BeCd2Hg2Se5 (I-4m2)

BeCd2Hg2Se5 was derived from MgCd2Hg2Se5 (I-4m2; itself a constructed crystal) by replacing Mg by Be.

Method
Our DFT code relaxed the cell in r2SCAN, with our DFT code's soft PAW datasets, plane waves to 500 eV, Gaussian smearing of 0.02 eV. That geometry also served for the hybrid HSE06 (VASP). A copy was also relaxed with PBEsol (our DFT code).

Computing times, on virtual CPUs of a shared AMD EPYC server
Method | k-points | One run
r2SCAN (our DFT code) | 6×6×6 | 1.9 min on 1 CPU
PBEsol (our DFT code) | 6×6×6 | 64 s on 1 CPU
r2SCAN+SOC (our DFT code) | 6×6×6 | 82 s on 4 CPUs
SCAN0 (VASP) | 3×3×3 | not given
HSE06 (VASP) | 3×3×3 | not given
One run is the wall time to compute the 10-atom cell from scratch, at fixed geometry with those k-points, plus any analysis of its bands, orbitals and charges, which differs between methods.

Spin-orbit coupling is left out of the properties listed below, though the crystal holds Hg.

Structure
Tetragonal, I-4m2 (No. 119), with a = 4.152 Å, c = 30.717 Å
Be 2a (0, 0, 0)
Se 2c (0, 1/2, 1/4), 4f (0, 1/2, 0.0359), 4f (1/2, 0, 0.1420)
Cd 4e (0, 0, 0.4107)
Hg 4e (0, 0, 0.1961)

Be has 4 Se at 2.35 Å; Cd has 4 Se at 2.63 to 2.64 Å; Hg has 4 Se at 2.66 Å.

Stability
At 0 K, r2SCAN finds no imaginary vibration at the zone centre.

Properties
Property | Method and value
Band gap (eV) | r2SCAN gives 0.40, HSE06 gives 0.90, PBEsol gives 0.00
Formation energy (eV/atom) | r2SCAN gives −0.535, PBEsol gives −0.416
Volume per atom (Å³) | r2SCAN gives 26.48, PBEsol gives 25.85
Bulk modulus (GPa) | PBEsol gives 56
Harmonic-mean electron mass (m_e) | r2SCAN gives 0.061
Harmonic-mean hole mass (m_e) | r2SCAN gives 0.15

In r2SCAN the gap is direct; the valence edge is mainly Se p; the conduction edge is mainly Hg s, Se s and Cd s. SCAN0 typically makes a semiconductor's gap 0.7 eV too wide. The hybrid SCAN0 in the program VASP disagrees on the band gap, giving 1.61 eV. AK13 in the program VASP disagrees on the harmonic-mean electron mass, giving 0.166 m_e.